Relaxed point defects in Mn3Al2Si3O12 (Ia-3d)

Each is one defect in a periodic cell, named by the atoms that it adds and removes. Nearby atoms may have rearranged, and its site needn't be the most stable one. Unless it was free, the lattice is the bulk crystal's, which may come from another functional.

One interstitial H atom (Al8HMn12O48Si12, net moment 1 μB), relaxed in r2SCAN+U with the lattice free:
81
Lattice="-5.8298 -5.8175 5.8036 5.8033 -5.8174 -5.8301 5.8075 -5.7909 5.8078" pbc="T T T"
O 6.93 -8.162 -3.352
Si 4.324 -5.838 -2.902
O 3.3 -4.684 -2.354
O 5.419 -6.346 -1.795
Mn 5.821 -8.698 -1.482
O 8.141 -9.114 -1.161
O 3.442 -8.316 -1.15
O 2.371 -2.5 -1.15
O 1.759 -6.226 -0.565
O 0.512 -9.886 -0.456
Mn 2.93 -10.173 -0.062
Al 5.795 -11.611 -0.015
Si 8.701 -10.159 -0.025
Si 2.905 -7.257 -0.016
Al -0.005 -5.831 0.005
Mn 2.899 -4.356 -0.002
O 5.248 -9.841 0.39
O 6.362 -7.568 0.394
O 0.547 -4.049 0.4
O 1.729 -12.061 0.505
O 7.567 -11.209 0.531
O 4.045 -6.211 0.524
O 2.365 -8.286 1.139
Mn 0.118 -8.837 1.444
Si 5.808 -8.704 1.437
Si -0.01 -2.911 1.444
H 1.263 -10.173 1.604
O -0.522 -11.134 1.71
O 5.38 -12.162 1.756
O 0.416 -6.367 1.769
O 2.495 -4.662 2.349
O 9.084 -12.761 2.359
O 3.324 -10.46 2.357
O 6.94 -9.262 2.485
O 4.678 -8.145 2.486
O -1.145 -3.458 2.494
Mn 1.425 -11.508 2.749
Al 2.864 -14.515 2.873
Si 4.341 -11.624 2.903
Mn 7.239 -11.609 2.893
Al -2.915 -8.734 2.875
Al 2.926 -8.686 2.918
Mn -1.454 -5.831 2.876
Si 1.45 -5.801 2.905
Mn 4.355 -5.785 2.893
O 6.919 -13.975 3.296
O -1.14 -8.182 3.279
O 3.265 -12.743 3.427
O 1.157 -9.213 3.389
O -3.326 -4.687 3.449
O 2.504 -6.928 3.466
O 5.387 -11.082 4.041
O 6.217 -6.356 4.025
O 0.4 -5.253 4.04
Si 5.773 -14.513 4.335
Mn 5.811 -8.718 4.347
Si -0.033 -8.69 4.374
O 3.475 -9.115 4.676
O 4.026 -5.386 5.227
O 1.76 -11.2 5.252
O -1.785 -6.213 5.256
O 5.248 -13.395 5.411
O -0.582 -9.844 5.398
O 0.514 -7.558 5.422
Mn 2.889 -13.068 5.784
Al -0.007 -11.612 5.783
Si 2.897 -10.16 5.804
Si -2.919 -7.272 5.793
Mn 2.895 -7.251 5.807
Al 5.784 -5.816 5.776
O 5.237 -7.574 6.198
O 4.034 -11.205 6.364
O 3.423 -14.937 6.916
O 2.34 -9.11 6.938
O -2.37 -8.304 6.939
Mn -0.019 -8.71 7.266
O 0.387 -11.058 7.565
O 2.478 -12.752 8.145
Si 1.436 -11.615 8.698
Al 2.887 -8.709 8.711
O -1.169 -9.237 9.119
